Relaxed structures from a DFT study of N2 adsorbed on Al/Co-terminated CoAl(110)

They can include metastable forms and reference structures, such as a clean host or a free molecule. Learned potentials proposed many of the starting structures, and made any amorphous part.

A slab (Al32Co32N2), relaxed in rev-vdW-DF2 with the first 32 atoms held:
66
Lattice="9.8332 0 0 -3.2777 9.2708 0 0 0 22.5" pbc="T T F"
Al 0 0 6
Co 2.458 0 6
Al 4.917 0 6
Co 7.375 0 6
Co -0.819 2.318 6
Al 1.639 2.318 6
Co 4.097 2.318 6
Al 6.555 2.318 6
Al -1.639 4.635 6
Co 0.819 4.635 6
Al 3.278 4.635 6
Co 5.736 4.635 6
Co -2.458 6.953 6
Al 0 6.953 6
Co 2.458 6.953 6
Al 4.917 6.953 6
Co 0.819 1.159 8.007
Al 3.278 1.159 8.007
Co 5.736 1.159 8.007
Al 8.194 1.159 8.007
Al 0 3.477 8.007
Co 2.458 3.477 8.007
Al 4.917 3.477 8.007
Co 7.375 3.477 8.007
Co -0.819 5.794 8.007
Al 1.639 5.794 8.007
Co 4.097 5.794 8.007
Al 6.555 5.794 8.007
Al -1.639 8.112 8.007
Co 0.819 8.112 8.007
Al 3.278 8.112 8.007
Co 5.736 8.112 8.007
Al 0.001 0 10.013
Co 7.354 0.015 10.015
Co -0.82 2.321 9.993
Al 1.638 2.318 10.013
Co 4.119 2.303 10.015
Al 6.557 2.32 10.043
Al -1.635 4.641 10.014
Co 0.821 4.634 9.994
Al 3.277 4.636 10.013
Co 5.739 4.636 9.993
Al -0.004 6.948 10.014
Co 2.455 6.953 9.993
Al 4.917 6.952 10.013
Co 7.373 6.954 9.994
Co -0.819 9.268 9.993
Al 1.637 9.268 10.043
Co 0.82 1.159 11.94
Co 2.462 3.474 11.929
Co 7.396 3.506 11.938
Co -0.819 5.794 11.945
Co 4.097 5.794 11.94
Co 0.799 8.082 11.937
Co 5.733 8.114 11.929
Al 3.245 1.157 12.092
Co 5.736 1.158 12.135
Al 8.228 1.16 12.091
Al 0.014 3.481 12.146
Al 4.907 3.508 12.092
Al 1.639 5.78 12.146
Al 6.556 5.808 12.147
Al -1.652 8.107 12.147
Al 3.287 8.079 12.091
N 5.74 1.155 13.92
N 5.743 1.152 15.044

A slab (Al32Co32N2), relaxed in rev-vdW-DF2 with the first 32 atoms held:
66
Lattice="9.8332 0 0 -3.2777 9.2708 0 0 0 22.5" pbc="T T F"
Al 0 0 6
Co 2.458 0 6
Al 4.917 0 6
Co 7.375 0 6
Co -0.819 2.318 6
Al 1.639 2.318 6
Co 4.097 2.318 6
Al 6.555 2.318 6
Al -1.639 4.635 6
Co 0.819 4.635 6
Al 3.278 4.635 6
Co 5.736 4.635 6
Co -2.458 6.953 6
Al 0 6.953 6
Co 2.458 6.953 6
Al 4.917 6.953 6
Co 0.819 1.159 8.007
Al 3.278 1.159 8.007
Co 5.736 1.159 8.007
Al 8.194 1.159 8.007
Al 0 3.477 8.007
Co 2.458 3.477 8.007
Al 4.917 3.477 8.007
Co 7.375 3.477 8.007
Co -0.819 5.794 8.007
Al 1.639 5.794 8.007
Co 4.097 5.794 8.007
Al 6.555 5.794 8.007
Al -1.639 8.112 8.007
Co 0.819 8.112 8.007
Al 3.278 8.112 8.007
Co 5.736 8.112 8.007
Al 0 0 9.97
Al 4.917 0 9.991
Co 7.385 0.002 10.025
Al 1.636 2.313 10.037
Co 4.086 2.321 9.996
Al 6.54 2.329 10.018
Co 9.015 2.308 10.025
Al -1.639 4.635 9.991
Co 0.827 4.626 9.996
Al 3.278 4.635 10.01
Co 5.729 4.644 9.996
Al 0.016 6.942 10.018
Co 2.469 6.949 9.995
Co -2.459 6.963 10.025
Al 4.92 6.958 10.037
Co -0.829 9.269 10.025
Co 5.683 1.133 11.924
Co 7.382 3.535 11.924
Co -0.826 5.736 11.924
Co 0.873 8.137 11.924
Co 0.747 1.055 11.974
Co 2.474 3.498 11.95
Co 4.082 5.772 11.95
Co 5.809 8.216 11.974
Al 3.257 1.161 12.125
Al 0.01 3.458 12.125
Al 4.935 3.464 12.134
Al 1.621 5.807 12.134
Al 6.546 5.813 12.125
Al 3.299 8.109 12.125
Al 8.043 1.266 12.154
Al -1.488 8.005 12.155
N 9.321 0.364 13.387
N -2.766 8.907 13.387

A slab (Al32Co32N2), relaxed in rev-vdW-DF2 with the first 32 atoms held:
66
Lattice="9.8332 0 0 -3.2777 9.2708 0 0 0 22.5" pbc="T T F"
Al 0 0 6
Co 2.458 0 6
Al 4.917 0 6
Co 7.375 0 6
Co -0.819 2.318 6
Al 1.639 2.318 6
Co 4.097 2.318 6
Al 6.555 2.318 6
Al -1.639 4.635 6
Co 0.819 4.635 6
Al 3.278 4.635 6
Co 5.736 4.635 6
Co -2.458 6.953 6
Al 0 6.953 6
Co 2.458 6.953 6
Al 4.917 6.953 6
Co 0.819 1.159 8.007
Al 3.278 1.159 8.007
Co 5.736 1.159 8.007
Al 8.194 1.159 8.007
Al 0 3.477 8.007
Co 2.458 3.477 8.007
Al 4.917 3.477 8.007
Co 7.375 3.477 8.007
Co -0.819 5.794 8.007
Al 1.639 5.794 8.007
Co 4.097 5.794 8.007
Al 6.555 5.794 8.007
Al -1.639 8.112 8.007
Co 0.819 8.112 8.007
Al 3.278 8.112 8.007
Co 5.736 8.112 8.007
Al 0 0 10.018
Co 2.458 0 9.999
Al 4.916 0 10.019
Co 7.375 0 9.999
Co -0.82 2.318 9.998
Al 1.639 2.318 10.018
Co 4.097 2.318 9.999
Al 6.555 2.318 10.019
Al -1.639 4.636 10.019
Co 0.819 4.636 9.998
Al 3.278 4.636 10.018
Co 5.736 4.636 9.999
Co -2.458 6.953 9.999
Al 0 6.953 10.019
Co 2.458 6.953 9.999
Al 4.916 6.953 10.02
Co 0.818 1.158 11.94
Co 5.735 1.159 11.941
Co 2.458 3.478 11.94
Co 7.374 3.477 11.941
Co -0.82 5.795 11.941
Co 4.096 5.794 11.942
Co 0.819 8.112 11.941
Co 5.736 8.113 11.942
Al 3.277 1.159 12.141
Al 8.193 1.159 12.144
Al -0.001 3.477 12.14
Al 4.916 3.477 12.145
Al 1.638 5.795 12.144
Al 6.554 5.795 12.144
Al -1.639 8.112 12.144
Al 3.278 8.112 12.144
N 2.011 1.85 15.897
N 1.105 2.464 16.015
